Computed properties of Ba2Fe2Rh2Sb3As (C2)

Ba2Fe2Rh2Sb3As was derived from BaFeRhAs2 (I-4m2; itself a constructed crystal) by replacing 75% of the As by Sb in an ordered pattern.

The geometry is from r2SCAN (our DFT code, 500 eV cutoff) under symmetry constraints. Values from the hybrid HSE06 (our DFT code) and PBEsol (our DFT code) follow a separate relaxation.

Computing times, on virtual CPUs of a shared AMD EPYC server
Method | k-points | One run
r2SCAN (our DFT code) | 5×6×6 | 3.8 min on 1 CPU
PBEsol (our DFT code) | 5×6×6 | 2.5 min on 1 CPU
MS1 (VASP) | 5×6×6 | not given
r2SCAN+rVV10 (our DFT code) | 5×6×6 | 2.4 min on 1 CPU
HSE06 (our DFT code) | 5×6×6 | 2.1 min on 8 CPUs
One run is the wall time to compute the 10-atom cell from scratch, at fixed geometry with those k-points, plus any analysis of its bands, orbitals and charges, which differs between methods.

The properties listed below are for a state with no moment on Fe. Bulk Ba2Fe2Rh2Sb3As was computed without spin, since parallel spins gain little or nothing in it. At its relaxed geometry under PBEsol, an antiparallel start keeps its moments and ends about 10 meV per magnetic atom lower, which may be the k-mesh's error, so whether it is magnetic is left open. HSE06 tends to make a metal's bands too wide and its moments too large, so a GGA is often nearer to measurement. The density of states is a broadened average over interpolated bands, and can be 20% or more from the value at the Fermi level itself.

{"space_group": "C2 (No. 5)", "abc_angstrom": [5.943, 13.258, 5.949], "angles": [90, 90.51, 90], "sites": [["Fe", "4c", 0.2406, 0.2544, 0.2397], ["Sb", "2a", 0, 0.6453, 0], ["Sb", "2b", 0, 0.1471, 0.5], ["Sb", "2b", 0, 0.8531, 0.5], ["As", "2a", 0, 0.3471, 0], ["Rh", "4c", 0.2571, 0.7551, 0.2416], ["Ba", "2a", 0, 0.9939, 0], ["Ba", "2b", 0, 0.4944, 0.5]]}

Formation energy (eV/atom): r2SCAN gives −0.474, HSE06 gives −0.340, PBEsol gives −0.508
Volume per atom (Å³): r2SCAN gives 23.44, HSE06 gives 22.97, PBEsol gives 22.52
Bulk modulus (GPa): PBEsol gives 70
Density of states within 0.4 eV of E_F (states/eV per atom): r2SCAN gives 0.60, HSE06 gives 0.35, PBEsol gives 0.71
Shear modulus (GPa): PBEsol gives 34
Debye temperature from elasticity (K): PBEsol gives 250

It has no band gap in r2SCAN. It has none in HSE06 either.

At 0 K, r2SCAN finds no imaginary vibration at the zone centre.